Relaxed crystal structures

MnZnSb (P4/nmm), relaxed in r2SCAN+rVV10:
{"group": "P4/nmm", "origin": 2, "cell": {"a": 4.192, "c": 6.219}, "sites": [["Mn", "2a", 0.75, 0.25, 0], ["Zn", "2c", 0.25, 0.25, 0.7273], ["Sb", "2c", 0.25, 0.25, 0.293]]}

NiMnN (P4/mmm), relaxed in r2SCAN+rVV10:
{"group": "P4/mmm", "cell": {"a": 2.823, "c": 3.809}, "sites": [["Ni", "1a", 0, 0, 0], ["Mn", "1d", 0.5, 0.5, 0.5], ["N", "1c", 0.5, 0.5, 0]]}

MnNiP (P4/mmm), relaxed in r2SCAN+rVV10:
{"group": "P4/mmm", "cell": {"a": 3.171, "c": 4.561}, "sites": [["Ni", "1a", 0, 0, 0], ["Mn", "1d", 0.5, 0.5, 0.5], ["P", "1c", 0.5, 0.5, 0]]}
